Relaxed point defects in NaLiZnO2 (C2/m)

Each is one defect in a periodic cell, named by the atoms that it adds and removes. Nearby atoms may have rearranged, and its site needn't be the most stable one. Unless it was free, the lattice is the bulk crystal's, which may come from another functional.

One O vacancy (Li16Na16O31Zn16, charge +2), loosely relaxed in r2SCAN:
79
Lattice="4.7113 -6.4331 -6.238 -4.7113 -6.4331 6.238 -10.829 0 -0.1828" pbc="T T T"
Na -5.094 -6.434 -5.59
Zn 2.611 -6.435 -4.4
O -4.602 -8.003 -3.781
O -4.6 -4.863 -3.783
Li -6.54 -8.039 -3.738
O 0.783 -6.434 -3.692
Li -6.539 -4.828 -3.738
Li -1.097 -6.433 -3.487
O -6.962 -9.636 -2.783
Li -5.044 -9.616 -2.822
O -1.657 -8.057 -2.795
O -7.011 -6.433 -2.806
Li -5.078 -6.432 -2.833
O -1.659 -4.81 -2.796
Li -5.043 -3.251 -2.822
O -6.962 -3.231 -2.782
Li 0.372 -8.055 -2.729
Li 0.371 -4.812 -2.73
Zn -8.746 -9.624 -1.963
Zn -8.774 -6.433 -2.008
Zn -8.746 -3.243 -1.963
Zn -3.355 -7.981 -1.845
Zn -3.355 -4.886 -1.844
O -9.517 -8.016 -1.171
O -9.519 -4.851 -1.172
O -9.336 -11.254 -1.072
O -4.03 -9.638 -1.098
O -4.165 -6.433 -1.052
O -4.032 -3.23 -1.096
O -9.336 -1.612 -1.072
Na -6.46 -11.071 -1.025
Na -6.517 -7.977 -0.97
Na -6.512 -4.89 -0.968
Na -6.461 -1.795 -1.024
Na -1.349 -9.667 -0.856
Na -1.348 -3.202 -0.857
Na -0.956 -6.432 -0.768
Na -9.957 -9.557 0.573
Na -9.955 -3.31 0.574
Na -4.051 -11.176 0.747
Na -9.621 -6.433 0.671
Na -4.049 -1.689 0.747
Na -4.29 -8.041 0.804
Na -4.285 -4.83 0.807
O -6.615 -9.629 0.856
O -6.699 -6.435 0.865
O -6.608 -3.24 0.853
O -1.442 -11.241 0.965
O -1.315 -8.033 0.973
O -1.317 -4.833 0.974
O -1.439 -1.628 0.963
Zn -7.428 -7.998 1.722
Zn -7.428 -4.869 1.721
Zn -2.046 -6.435 1.844
Zn -7.656 -10.8 1.851
Zn -2.049 -9.6 1.867
Zn -2.049 -3.267 1.867
Zn -7.66 -2.068 1.852
O -9.218 -8.071 2.475
Li -11.172 -8.03 2.529
Li -11.172 -4.838 2.53
O -9.218 -4.797 2.477
Li -5.683 -9.605 2.625
O -3.817 -9.624 2.648
O -3.804 -6.434 2.65
Li -5.684 -3.262 2.626
O -3.817 -3.243 2.648
Li -5.727 -6.434 2.657
Li -9.751 -6.434 3.427
O -11.631 -6.434 3.48
O -6.282 -8.036 3.561
Li -4.29 -8.022 3.62
O -6.282 -4.832 3.56
Li -4.29 -4.846 3.62
Zn -8.092 -8.02 4.296
Zn -13.392 -6.434 4.285
Zn -8.092 -4.848 4.296
O -8.841 -6.434 5.189
Na -5.979 -6.433 5.415

One Na vacancy (Li16Na15O32Zn16, charge -1), loosely relaxed in r2SCAN:
79
Lattice="4.7113 -6.4331 -6.238 -4.7113 -6.4331 6.238 -10.829 0 -0.1828" pbc="T T T"
Na -6.119 -6.435 -6.404
O -1.951 -6.434 -5.349
Zn -2.832 -7.965 -4.556
Zn -2.834 -4.902 -4.558
Zn 2.648 -6.436 -4.449
O -4.522 -8.094 -3.66
Li -6.446 -8.043 -3.714
Li -6.448 -4.827 -3.716
O -4.523 -4.775 -3.661
Li -1.059 -6.434 -3.596
O 0.881 -6.434 -3.641
Li -5.006 -6.434 -2.856
O -6.962 -9.662 -2.769
Li -5.01 -9.703 -2.767
O -6.955 -6.434 -2.775
O -6.964 -3.207 -2.769
Li -5.012 -3.166 -2.768
O -1.549 -8.028 -2.666
Li 0.368 -8.046 -2.682
O -1.55 -4.84 -2.666
Li 0.367 -4.823 -2.684
Zn -8.747 -9.653 -2.014
Zn -8.744 -6.432 -2.034
Zn -8.748 -3.217 -2.013
Zn -3.339 -8.068 -1.911
Zn -3.34 -4.8 -1.911
O -9.478 -11.244 -1.196
O -9.426 -8.039 -1.159
O -9.433 -4.828 -1.159
O -9.479 -1.626 -1.197
O -4.013 -6.434 -1.052
O -3.986 -9.699 -1.032
O -3.992 -3.171 -1.032
Na -6.537 -11.28 -0.946
Na -6.605 -8.03 -0.936
Na -6.602 -4.835 -0.935
Na -6.534 -1.59 -0.946
Na -1.196 -9.706 -0.839
Na -1.215 -6.434 -0.822
Na -1.189 -3.165 -0.838
Na -9.613 -6.434 0.635
Na -9.635 -9.7 0.653
Na -4.228 -8.033 0.749
Na -9.634 -3.165 0.655
Na -4.284 -11.281 0.762
O -6.839 -9.698 0.846
Na -4.226 -4.837 0.753
O -6.841 -3.17 0.846
Na -4.289 -1.589 0.761
O -6.814 -6.434 0.867
O -1.351 -11.236 1.013
O -1.398 -8.04 0.972
O -1.399 -4.831 0.972
O -1.349 -1.636 1.014
Zn -7.489 -8.068 1.726
Zn -7.488 -4.801 1.725
Zn -2.081 -9.649 1.83
Zn -2.083 -6.436 1.846
Zn -2.081 -3.221 1.829
Li -11.194 -8.047 2.495
O -9.279 -8.03 2.48
Li -11.194 -4.823 2.496
O -9.277 -4.84 2.481
Li -5.817 -9.703 2.582
O -3.866 -9.66 2.585
O -3.873 -6.435 2.59
Li -5.816 -3.166 2.582
O -3.864 -3.209 2.585
Li -5.822 -6.434 2.671
Li -9.766 -6.435 3.409
O -6.306 -8.094 3.475
Li -4.383 -8.04 3.531
O -11.705 -6.436 3.451
O -6.306 -4.774 3.474
Li -4.383 -4.828 3.533
Zn -13.467 -6.435 4.253
Zn -7.993 -7.966 4.375
Zn -7.993 -4.905 4.371
O -8.88 -6.435 5.162

One Li vacancy (Li15Na16O32Zn16, charge -1), relaxed in r2SCAN:
79
Lattice="4.7113 -6.4331 -6.238 -4.7113 -6.4331 6.238 -10.829 0 -0.1828" pbc="T T T"
Na -4.889 -6.433 -5.491
O -2.077 -6.432 -5.406
Zn -2.728 -8.086 -4.57
Zn -2.729 -4.78 -4.569
Zn 2.648 -6.433 -4.347
O -4.515 -8.134 -3.828
O -4.515 -4.732 -3.827
Li -1.103 -6.433 -3.652
O 0.823 -6.432 -3.662
Li -6.373 -7.914 -3.625
Li -6.373 -4.951 -3.625
Li -5.023 -9.673 -2.839
O -6.955 -9.615 -2.75
Li -5.023 -3.192 -2.838
O -1.624 -8.038 -2.733
Li 0.317 -8.034 -2.701
O -7.096 -6.432 -2.725
O -1.624 -4.828 -2.732
Li 0.318 -4.831 -2.7
O -6.955 -3.25 -2.75
Zn -3.524 -7.907 -2.069
Zn -3.524 -4.957 -2.068
Zn -8.746 -9.594 -1.961
Zn -8.747 -3.269 -1.961
Zn -8.841 -6.433 -1.941
O -9.382 -11.241 -1.135
O -4.011 -9.622 -1.117
O -9.574 -8.045 -1.132
O -9.57 -4.82 -1.131
O -4.009 -3.242 -1.117
O -9.384 -1.622 -1.134
Na -6.575 -11.23 -0.951
Na -6.425 -7.961 -0.955
Na -6.429 -4.901 -0.955
Na -6.573 -1.635 -0.95
Na -1.393 -9.549 -0.867
O -3.849 -6.433 -0.864
Na -1.4 -3.315 -0.867
Na -1.364 -6.433 -0.849
Na -9.837 -9.687 0.626
Na -9.836 -3.179 0.625
Na -4.229 -11.259 0.739
Na -9.791 -6.432 0.666
Na -4.225 -1.607 0.741
O -6.681 -9.616 0.838
Na -4.096 -8.095 0.758
Na -4.098 -4.768 0.759
O -6.679 -3.251 0.839
O -6.791 -6.432 0.856
O -1.339 -11.279 0.982
O -1.383 -8.059 1.029
O -1.378 -4.806 1.029
O -1.34 -1.587 0.981
Zn -7.493 -8.054 1.67
Zn -7.493 -4.811 1.67
Zn -2.01 -9.714 1.898
Zn -2.064 -6.431 1.862
Zn -2.01 -3.153 1.898
Li -11.201 -8.045 2.544
O -9.263 -8.021 2.477
Li -11.2 -4.821 2.545
O -9.263 -4.845 2.477
O -3.823 -9.665 2.619
Li -5.766 -9.63 2.603
Li -5.768 -6.432 2.593
O -3.832 -6.432 2.648
Li -5.765 -3.235 2.604
O -3.823 -3.199 2.62
Li -9.743 -6.432 3.44
O -6.268 -8.038 3.541
O -11.662 -6.433 3.473
O -6.268 -4.826 3.542
Li -4.326 -8.054 3.577
Li -4.325 -4.81 3.578
Zn -8.058 -8.048 4.28
Zn -13.45 -6.433 4.266
Zn -8.058 -4.816 4.282
O -8.727 -6.433 5.157
Na -5.902 -6.433 5.434

One Zn vacancy (Li16Na16O32Zn15, charge -2), loosely relaxed in r2SCAN:
79
Lattice="4.7113 -6.4331 -6.238 -4.7113 -6.4331 6.238 -10.829 0 -0.1828" pbc="T T T"
Na -4.936 -6.434 -5.556
O -2.158 -6.435 -5.403
Zn -2.731 -8.046 -4.478
Zn -2.73 -4.824 -4.477
Zn 2.665 -6.434 -4.1
O 0.776 -6.434 -3.839
O -4.508 -8.069 -3.707
Li -6.448 -8.049 -3.71
Li -1.043 -6.434 -3.679
Li -6.448 -4.819 -3.712
O -4.508 -4.799 -3.707
O -7.004 -9.682 -2.769
O -6.846 -6.434 -2.843
O -7.005 -3.185 -2.769
Li -5.073 -9.641 -2.735
O -1.548 -8.023 -2.693
Li -5.001 -6.434 -2.748
O -1.549 -4.844 -2.693
Li -5.074 -3.226 -2.737
Li 0.568 -7.88 -2.644
Li 0.568 -4.986 -2.647
Zn -8.825 -9.718 -2.028
Zn -8.825 -3.15 -2.028
Zn -3.311 -8.069 -1.874
Zn -3.312 -4.796 -1.874
O -9.535 -11.328 -1.172
O -9.539 -1.542 -1.171
O -9.562 -8.242 -1.07
Na -7.189 -7.838 -1.08
Na -7.192 -5.029 -1.084
O -9.565 -4.625 -1.071
O -4.032 -3.188 -1.051
O -4.028 -9.678 -1.049
O -3.924 -6.432 -1.023
Na -6.516 -11.207 -0.902
Na -1.151 -6.432 -0.868
Na -6.515 -1.661 -0.904
Na -0.924 -9.569 -0.841
Na -0.925 -3.295 -0.843
Na -9.609 -6.434 0.378
Na -4.037 -11.288 0.745
Na -9.622 -9.702 0.708
Na -4.514 -8.099 0.655
Na -4.528 -4.763 0.652
Na -9.635 -3.171 0.711
Na -4.036 -1.579 0.745
O -6.761 -9.648 0.884
O -6.852 -6.433 0.856
O -6.757 -3.221 0.883
O -1.371 -11.264 1.014
O -1.35 -8.015 0.972
O -1.347 -4.851 0.972
O -1.372 -1.603 1.014
Zn -7.49 -8.064 1.728
Zn -2.169 -6.432 1.724
Zn -7.491 -4.802 1.729
Zn -2.053 -9.628 1.797
Zn -2.053 -3.24 1.797
O -9.254 -8.06 2.529
Li -11.196 -8.002 2.504
O -3.903 -6.433 2.52
Li -11.195 -4.864 2.506
O -9.253 -4.807 2.53
Li -5.723 -9.7 2.628
O -3.833 -9.633 2.578
Li -5.814 -6.433 2.61
Li -5.722 -3.166 2.629
O -3.832 -3.234 2.579
Li -9.727 -6.434 3.426
O -6.261 -8.052 3.51
Li -4.351 -8.001 3.488
O -11.664 -6.433 3.498
Li -4.351 -4.867 3.489
O -6.26 -4.814 3.511
Zn -13.427 -6.435 4.236
Zn -8.019 -8.052 4.312
Zn -8.017 -4.814 4.314
O -8.7 -6.433 5.151
Na -5.884 -6.433 5.525

One Zn vacancy (Li16Na16O32Zn15, charge -1, atomic moments summing to 0.9 μB), relaxed in r2SCAN:
79
Lattice="4.7113 -6.4331 -6.238 -4.7113 -6.4331 6.238 -10.829 0 -0.1828" pbc="T T T"
Na -4.898 -6.433 -5.53
O -2.166 -6.434 -5.402
Zn -2.73 -8.051 -4.477
Zn -2.731 -4.818 -4.476
Zn 2.663 -6.434 -4.093
O 0.78 -6.433 -3.829
O -4.512 -8.069 -3.705
Li -6.444 -8.047 -3.71
Li -1.05 -6.434 -3.683
Li -6.444 -4.82 -3.71
O -4.512 -4.798 -3.704
O -7.008 -9.688 -2.772
O -6.864 -6.434 -2.824
O -7.009 -3.179 -2.772
Li -5.07 -9.646 -2.734
O -1.542 -8.029 -2.694
Li 0.545 -7.894 -2.656
Li -5.004 -6.434 -2.742
Li 0.545 -4.973 -2.656
O -1.542 -4.838 -2.694
Li -5.07 -3.221 -2.735
Zn -8.799 -9.732 -2.044
Zn -8.799 -3.135 -2.043
Zn -3.314 -8.072 -1.882
Zn -3.315 -4.795 -1.881
O -9.523 -11.322 -1.18
O -9.525 -1.544 -1.18
O -9.558 -8.27 -1.082
Na -7.15 -7.863 -1.06
Na -7.151 -5.004 -1.061
O -9.557 -4.597 -1.083
O -4.028 -9.678 -1.049
O -3.92 -6.433 -1.022
O -4.028 -3.188 -1.048
Na -6.477 -11.219 -0.889
Na -0.977 -9.58 -0.854
Na -1.216 -6.433 -0.884
Na -0.974 -3.287 -0.855
Na -6.471 -1.648 -0.89
Na -9.608 -6.433 0.408
Na -4.536 -8.091 0.637
Na -4.538 -4.776 0.638
Na -4.047 -11.296 0.736
Na -9.628 -9.7 0.73
Na -9.632 -3.168 0.73
Na -4.045 -1.572 0.738
O -6.766 -9.643 0.88
O -6.854 -6.433 0.856
O -6.763 -3.225 0.88
O -1.371 -11.268 1.024
O -1.342 -8.015 0.969
O -1.34 -4.851 0.97
O -1.37 -1.599 1.024
Zn -7.488 -8.062 1.737
Zn -2.173 -6.433 1.708
Zn -7.488 -4.804 1.737
Zn -2.054 -9.626 1.781
Zn -2.054 -3.241 1.781
O -9.259 -8.058 2.52
Li -11.19 -7.998 2.498
O -3.884 -6.434 2.542
Li -11.19 -4.869 2.499
O -9.259 -4.809 2.521
Li -5.722 -9.696 2.621
O -3.817 -9.628 2.593
Li -5.814 -6.433 2.61
Li -5.722 -3.171 2.622
O -3.816 -3.239 2.593
Li -9.725 -6.433 3.426
O -6.259 -8.053 3.515
Li -4.362 -8 3.491
O -11.673 -6.433 3.497
Li -4.361 -4.867 3.491
O -6.258 -4.814 3.516
Zn -13.419 -6.434 4.228
Zn -8.022 -8.051 4.31
Zn -8.021 -4.816 4.311
O -8.709 -6.434 5.148
Na -5.91 -6.434 5.524

One interstitial O atom (Li16Na16O33Zn16, charge -2), relaxed in r2SCAN:
81
Lattice="4.7113 -6.4331 -6.238 -4.7113 -6.4331 6.238 -10.829 0 -0.1828" pbc="T T T"
Na -4.626 -6.476 -5.613
O -2.02 -6.407 -5.243
Zn 2.558 -6.543 -4.544
Zn -2.637 -8.036 -4.409
Zn -2.785 -4.797 -4.28
O -4.664 -4.838 -3.984
Li -6.527 -4.857 -3.932
O -4.397 -8.039 -3.664
Li -6.411 -8.351 -3.633
O 0.808 -6.411 -3.587
Li -1.081 -6.394 -3.503
O -7.024 -6.536 -3.078
Li -4.963 -3.218 -2.989
Li -5.052 -6.396 -2.94
O -6.999 -3.217 -2.898
Li -4.916 -9.648 -2.682
Li 0.418 -8.053 -2.65
Li 0.377 -4.829 -2.658
O -1.528 -8.027 -2.591
O -1.594 -4.832 -2.571
O -6.732 -9.648 -2.209
Zn -8.61 -9.65 -2.1
Zn -8.693 -6.445 -2.11
Zn -8.718 -3.217 -2.024
Zn -3.378 -7.937 -1.845
Zn -3.208 -4.828 -1.41
Zn -3.215 -1.608 -1.413
O -9.396 -11.281 -1.193
O -9.395 -8.017 -1.193
O -9.361 -4.849 -1.166
O -4.34 -3.22 -1.195
O -9.356 -1.583 -1.167
O -4.389 -6.438 -1.13
Na -6.326 -4.771 -1.094
Na -6.334 -1.659 -1.094
O -3.816 -9.652 -0.971
Na -6.515 -11.315 -0.762
Na -1.372 -9.65 -0.799
Na -6.518 -7.978 -0.765
Na -0.942 -6.539 -0.808
Na -0.781 -3.216 -0.713
O -2.301 -4.954 0.362
O -2.312 -1.475 0.359
Na -9.476 -9.65 0.523
Na -9.325 -6.395 0.623
Na -9.245 -3.213 0.709
Na -4.255 -11.242 0.795
Na -4.258 -8.063 0.793
O -1.57 -11.27 0.893
O -1.571 -8.033 0.893
Na -4.559 -4.911 0.889
Na -4.565 -1.516 0.889
O -6.739 -6.458 0.994
O -6.649 -3.215 0.959
O -6.719 -9.65 1.069
O -11.253 -3.205 1.305
Zn -2.282 -3.214 1.432
Zn -2.156 -6.327 1.693
Zn -2.13 -9.651 1.808
Zn -7.35 -4.826 1.827
Zn -7.497 -8.071 1.96
Li -11.239 -8.012 2.305
O -9.375 -8.029 2.256
O -3.905 -6.455 2.649
O -9.112 -4.826 2.567
Li -11.119 -4.51 2.595
O -3.819 -3.217 2.65
O -3.886 -9.65 2.68
Li -5.794 -6.471 2.73
Li -5.8 -9.65 2.75
Li -5.743 -3.216 2.763
O -11.736 -6.33 3.157
Li -9.769 -6.469 3.296
Li -4.333 -8.035 3.579
O -6.24 -4.839 3.645
Li -4.293 -4.813 3.587
O -6.306 -8.032 3.669
Zn -13.403 -6.418 4.128
Zn -8.092 -4.931 4.39
O -9.105 -6.429 5.104
Na -5.658 -6.328 5.426

One interstitial O atom (Li16Na16O33Zn16, charge -1, atomic moments summing to 0.9 μB), loosely relaxed in r2SCAN:
81
Lattice="4.7113 -6.4331 -6.238 -4.7113 -6.4331 6.238 -10.829 0 -0.1828" pbc="T T T"
Na -4.592 -6.425 -5.62
O -2.022 -6.407 -5.254
Zn 2.547 -6.492 -4.538
Zn -2.65 -8.036 -4.424
Zn -2.771 -4.778 -4.302
O -4.647 -4.815 -3.979
Li -6.514 -4.834 -3.92
O -4.423 -8.018 -3.681
Li -6.383 -8.193 -3.615
O 0.808 -6.406 -3.593
Li -1.092 -6.391 -3.508
O -7.026 -6.487 -3.04
Li -4.943 -3.216 -2.966
Li -5.02 -6.345 -2.92
O -7.012 -3.216 -2.875
Li -4.887 -9.65 -2.713
Li 0.413 -8.04 -2.652
Li 0.358 -4.823 -2.673
O -1.536 -8.024 -2.601
O -1.597 -4.821 -2.578
O -6.741 -9.649 -2.354
Zn -8.647 -9.649 -2.116
Zn -8.711 -6.394 -2.1
Zn -8.734 -3.216 -2.016
Zn -3.376 -7.931 -1.849
Zn -3.174 -4.812 -1.399
Zn -3.174 -1.621 -1.399
O -9.343 -11.285 -1.209
O -9.344 -8.013 -1.209
O -4.304 -3.216 -1.157
O -4.338 -6.416 -1.111
O -9.448 -4.826 -1.142
Na -6.331 -4.737 -1.079
Na -6.333 -1.695 -1.078
O -9.446 -1.605 -1.141
O -3.852 -9.649 -1.007
Na -6.558 -11.322 -0.8
Na -1.391 -9.65 -0.812
Na -6.559 -7.976 -0.8
Na -0.93 -6.543 -0.814
Na -0.739 -3.218 -0.713
O -2.221 -4.931 0.393
O -2.221 -1.501 0.393
Na -9.528 -9.649 0.516
Na -9.305 -6.44 0.619
Na -9.26 -3.216 0.742
Na -4.302 -11.202 0.788
Na -4.304 -8.096 0.788
O -1.544 -11.261 0.885
O -1.544 -8.038 0.885
Na -4.566 -4.973 0.871
Na -4.567 -1.46 0.871
O -6.676 -9.65 1.02
O -6.733 -6.459 0.984
O -6.671 -3.216 0.951
Zn -2.383 -3.216 1.387
O -11.336 -3.217 1.5
Zn -2.164 -6.374 1.699
Zn -2.129 -9.649 1.808
Zn -7.36 -4.83 1.814
Zn -7.483 -8.087 1.935
O -9.359 -8.051 2.259
Li -11.225 -8.032 2.318
O -3.902 -6.459 2.645
O -9.134 -4.847 2.557
Li -11.095 -4.673 2.624
Li -5.792 -9.649 2.74
O -3.883 -9.649 2.674
Li -5.803 -6.475 2.73
O -3.821 -3.216 2.663
Li -5.752 -3.216 2.75
O -11.737 -6.379 3.198
Li -9.731 -6.52 3.318
Li -4.353 -8.043 3.566
O -6.247 -4.842 3.637
Li -4.298 -4.826 3.587
O -6.308 -8.044 3.66
Zn -13.422 -6.471 4.137
Zn -8.087 -4.935 4.389
O -9.049 -6.45 5.127
Na -5.641 -6.323 5.424

One interstitial Na atom (Li16Na17O32Zn16, charge +1), loosely relaxed in r2SCAN:
81
Lattice="4.7113 -6.4331 -6.238 -4.7113 -6.4331 6.238 -10.829 0 -0.1828" pbc="T T T"
Na -5.055 -6.393 -5.547
O -2.115 -6.433 -5.39
Zn -2.773 -4.802 -4.561
Zn -2.878 -7.953 -4.459
Zn 2.781 -6.348 -4.331
Li -6.518 -8.049 -3.679
O -4.628 -8.028 -3.66
Li -1.041 -6.446 -3.698
O 0.917 -6.428 -3.679
O -4.53 -4.828 -3.71
Li -6.434 -4.787 -3.578
Li 0.356 -8.13 -2.865
Li -5.081 -9.649 -2.779
O -1.503 -4.843 -2.779
O -7.044 -9.649 -2.744
O -1.59 -8.037 -2.722
O -7.006 -6.439 -2.707
Li -5.058 -6.43 -2.741
Li 0.388 -4.835 -2.724
Li -4.953 -3.216 -2.724
O -6.935 -3.217 -2.618
Zn -8.859 -6.525 -2.031
Zn -3.267 -4.908 -2.01
Zn -8.813 -3.215 -1.997
Zn -3.342 -8.084 -1.901
Zn -8.668 -9.65 -1.777
O -9.634 -11.201 -1.213
O -9.634 -8.099 -1.214
O -9.464 -4.869 -1.171
O -9.466 -1.564 -1.17
O -3.989 -6.46 -1.062
O -3.715 -3.215 -1.15
O -4.092 -9.649 -1.027
Na -6.401 -11.294 -0.918
Na -0.978 -9.649 -0.851
Na -6.402 -8.005 -0.919
Na -1.079 -6.481 -0.887
Na -7 -4.955 -0.907
Na -6.999 -1.479 -0.907
Na -1.224 -3.214 -0.829
Na -5.217 -3.225 0.299
Na -9.766 -6.472 0.691
Na -3.717 -5.103 0.696
Na -9.652 -3.216 0.669
Na -3.723 -1.328 0.697
Na -4.187 -11.215 0.78
Na -9.846 -9.649 0.757
O -6.79 -9.649 0.802
Na -4.186 -8.083 0.78
O -6.825 -6.432 0.849
O -7.224 -3.216 0.882
O -1.21 -11.218 1.036
O -1.207 -8.08 1.035
O -1.381 -4.848 1.025
O -1.383 -1.586 1.025
Zn -7.484 -8.062 1.677
Zn -7.589 -4.913 1.779
Zn -2 -9.648 1.855
Zn -1.928 -6.518 1.909
Zn -2.099 -3.217 1.888
O -4.033 -3.216 2.23
O -9.242 -8.038 2.528
Li -5.752 -6.419 2.54
Li -5.757 -9.649 2.58
O -3.788 -9.649 2.583
O -3.793 -6.437 2.56
Li -11.229 -4.816 2.56
O -9.339 -4.837 2.578
Li -11.145 -8.08 2.661
Li -5.963 -3.216 2.65
Li -4.355 -4.736 3.372
O -6.214 -8.022 3.459
Li -4.323 -8.03 3.513
O -11.717 -6.426 3.531
Li -9.769 -6.436 3.498
O -6.301 -4.828 3.516
Zn -7.978 -7.956 4.228
Zn -13.569 -6.342 4.208
Zn -8.053 -4.781 4.337
O -8.701 -6.405 5.176
Na -5.791 -6.383 5.354

One interstitial Zn atom (Li16Na16O32Zn17, charge +2), loosely relaxed in r2SCAN:
81
Lattice="4.7113 -6.4331 -6.238 -4.7113 -6.4331 6.238 -10.829 0 -0.1828" pbc="T T T"
Na -4.892 -6.417 -5.582
O -2.076 -6.453 -5.383
Zn -2.822 -4.836 -4.567
Zn -2.785 -8.042 -4.504
Zn 2.642 -6.505 -4.431
Li -6.414 -8.055 -3.722
O -4.558 -8.043 -3.73
O 0.851 -6.481 -3.66
Li -6.519 -4.877 -3.668
O -4.563 -4.819 -3.69
Li -1.093 -6.424 -3.628
Li -5.004 -9.655 -2.759
O -7.006 -6.483 -2.787
Li -5.048 -6.428 -2.804
Li 0.383 -4.871 -2.788
O -1.575 -4.803 -2.784
O -6.99 -3.217 -2.79
O -1.566 -8.06 -2.742
Li 0.346 -8.139 -2.744
Li -5.039 -3.21 -2.722
O -6.907 -9.639 -2.511
Zn -8.806 -3.214 -2.076
Zn -8.812 -6.526 -2.031
Zn -3.319 -4.883 -1.958
Zn -3.322 -8.057 -1.94
O -9.558 -11.234 -1.15
O -9.531 -8.122 -1.186
O -9.48 -4.84 -1.215
O -9.518 -1.603 -1.21
Zn -8.357 -9.695 -1.072
O -4.055 -6.463 -1.08
O -4.006 -9.653 -1.041
Na -6.885 -4.823 -0.973
O -3.918 -3.207 -1.024
Na -0.662 -3.146 -0.998
Na -6.825 -1.621 -0.972
Na -6.22 -11.453 -0.932
Na -1.102 -9.617 -0.893
Na -6.245 -7.885 -0.921
Na -1.116 -6.443 -0.863
Zn -2.745 -3.365 0.47
O -7.156 -9.653 0.607
Na -9.724 -6.46 0.631
Na -3.994 -11.253 0.749
Na -3.969 -8.064 0.733
Na -4.731 -5.162 0.714
Na -9.542 -3.24 0.682
Na -4.628 -1.338 0.712
O -6.933 -3.238 0.812
Na -10.026 -9.652 0.883
O -6.77 -6.429 0.866
O -1.383 -11.293 0.993
O -1.374 -8.019 0.99
O -1.44 -4.728 0.963
O -1.527 -1.825 1.115
Zn -7.554 -8.031 1.664
Zn -7.526 -4.859 1.744
Zn -2.027 -9.653 1.832
Zn -2.076 -6.362 1.809
O -3.981 -3.222 2.19
O -3.858 -9.653 2.547
O -9.281 -8.042 2.546
Li -11.218 -4.76 2.508
O -9.299 -4.817 2.502
Li -5.856 -3.23 2.496
Li -5.789 -9.649 2.571
Li -11.239 -7.991 2.569
Li -5.807 -6.45 2.636
O -3.864 -6.396 2.572
Zn -2.213 -2.989 2.759
Li -4.323 -8 3.428
O -11.73 -6.385 3.444
Li -9.776 -6.425 3.408
O -6.28 -8.068 3.471
O -6.269 -4.81 3.506
Li -4.293 -4.705 3.458
Zn -13.516 -6.362 4.207
Zn -8.018 -7.956 4.295
Zn -8.026 -4.814 4.305
O -8.798 -6.393 5.153
Na -5.694 -6.284 5.364

O in place of one Na atom (Li16Na15O33Zn16, charge -1), loosely relaxed in r2SCAN:
80
Lattice="4.7113 -6.4331 -6.238 -4.7113 -6.4331 6.238 -10.829 0 -0.1828" pbc="T T T"
O -1.929 -6.422 -5.332
Zn -3.148 -7.889 -4.928
Zn 2.596 -6.443 -4.451
Zn -2.818 -4.896 -4.539
Li -6.456 -8.02 -3.754
Li -6.466 -4.82 -3.765
O -4.542 -8.089 -3.65
O -4.54 -4.758 -3.679
O 0.841 -6.45 -3.634
Li -1.166 -6.523 -3.55
Li -5.025 -6.425 -2.88
Li -5.024 -9.691 -2.806
O -6.977 -9.647 -2.788
O -6.969 -6.41 -2.797
O -6.994 -3.191 -2.775
Li -5.019 -3.152 -2.79
Li 0.279 -4.887 -2.686
O -1.606 -4.835 -2.676
Li 0.354 -8.036 -2.643
O -1.491 -8.025 -2.461
Zn -8.748 -3.417 -2.074
Zn -8.735 -9.595 -2.03
Zn -3.337 -8.068 -1.975
Zn -8.744 -6.45 -2.047
Zn -3.387 -4.803 -1.903
O -9.647 -11.08 -1.205
O -9.537 -4.915 -1.162
O -9.829 -2.034 -1.167
O -9.388 -8.026 -1.122
O -4.082 -6.43 -1.061
O -4.117 -9.682 -1.045
O -4.043 -3.158 -1.041
Na -6.517 -1.561 -1.029
Na -6.306 -11.193 -0.911
Na -6.557 -8.005 -0.949
Na -6.495 -4.846 -0.937
Na -1.044 -9.665 -0.813
Na -1.243 -6.414 -0.782
Na -1.213 -3.15 -0.843
O -8.911 -1.036 -0.505
Na -9.604 -6.474 0.63
Na -9.525 -9.669 0.663
Na -4.252 -8.02 0.709
Na -9.79 -3.404 0.665
Na -4.279 -11.316 0.828
Na -4.259 -4.795 0.777
O -6.898 -3.134 0.824
Na -4.435 -1.568 0.78
O -6.85 -9.668 0.859
O -6.765 -6.41 0.898
O -1.452 -11.231 0.992
O -1.437 -8.007 0.997
O -1.455 -4.8 0.987
O -1.388 -1.61 0.99
Zn -7.479 -8.031 1.746
Zn -7.498 -4.77 1.726
Zn -2.119 -9.623 1.794
Zn -2.137 -3.173 1.815
Zn -2.11 -6.413 1.87
O -9.309 -4.837 2.439
Li -11.212 -8.026 2.483
O -9.29 -8.014 2.471
Li -11.224 -4.809 2.5
Li -5.842 -9.689 2.594
O -3.892 -9.683 2.594
O -3.916 -3.167 2.554
Li -5.949 -3.041 2.599
Li -5.831 -6.402 2.72
O -3.848 -6.403 2.743
O -11.7 -6.399 3.448
Li -9.745 -6.405 3.386
O -6.321 -8.072 3.498
Li -4.381 -8.049 3.498
O -6.347 -4.73 3.472
Li -4.456 -4.722 3.515
Zn -13.395 -6.117 4.279
Zn -8.005 -7.952 4.411
Zn -7.987 -4.843 4.424
O -8.884 -6.399 5.157
Na -4.873 -6.386 6.113
